Relaxed crystal structures

Hf5C4O (C2/m), relaxed in r2SCAN:
{"group": "C2/m", "cell": {"a": 10.836, "b": 3.27, "c": 8.021, "beta": 119.44}, "sites": [["Hf", "2a", 0, 0, 0], ["Hf", "4i", 0.2038, 0, 0.8078], ["Hf", "4i", 0.396, 0, 0.6083], ["C", "4i", 0.2016, 0, 0.3049], ["C", "4i", 0.4002, 0, 0.1036], ["O", "2c", 0, 0, 0.5]]}

Th3C2O (Immm), relaxed in r2SCAN:
{"group": "Immm", "cell": {"a": 3.746, "b": 5.284, "c": 11.161}, "sites": [["Th", "2a", 0, 0, 0], ["Th", "4i", 0, 0, 0.3306], ["C", "4j", 0.5, 0, 0.1693], ["O", "2d", 0.5, 0, 0.5]]}

KCu(CO3)F (Pmc21), relaxed in r2SCAN:
{"group": "Pmc2_1", "cell": {"a": 3.967, "b": 5.055, "c": 8.968}, "sites": [["K", "2a", 0, 0.2074, 0], ["Cu", "2b", 0.5, 0.2925, 0.3453], ["C", "2b", 0.5, 0.2834, 0.6636], ["O", "2b", 0.5, 0.1475, 0.5417], ["O", "2b", 0.5, 0.1676, 0.7884], ["O", "2b", 0.5, 0.46, 0.1539], ["F", "2a", 0, 0.3116, 0.3504]]}

Ce2O2(CN2) (P-3m1), relaxed in r2SCAN:
{"group": "P-3m1", "cell": {"a": 3.937, "c": 8.356}, "sites": [["Ce", "2d", "1/3", "2/3", 0.3181], ["C", "1a", 0, 0, 0], ["O", "2d", "1/3", "2/3", 0.6038], ["N", "2c", 0, 0, 0.147]]}

AgCO3 (C2/c), relaxed in r2SCAN:
{"group": "C2/c", "cell": {"a": 8.987, "b": 4.772, "c": 6.588, "beta": 124.26}, "sites": [["Ag", "4c", 0.25, 0.25, 0], ["C", "4e", 0, 0.2414, 0.25], ["O", "4e", 0, 0.5147, 0.25], ["O", "8f", 0.133, 0.1161, 0.2703]]}

Er4C2O (R-3m), relaxed in r2SCAN:
{"group": "R-3m", "cell": {"a": 3.496, "c": 35.263}, "sites": [["Er", "6c", 0, 0, 0.1156], ["Er", "6c", 0, 0, 0.2934], ["C", "6c", 0, 0, 0.413], ["O", "3a", 0, 0, 0]]}
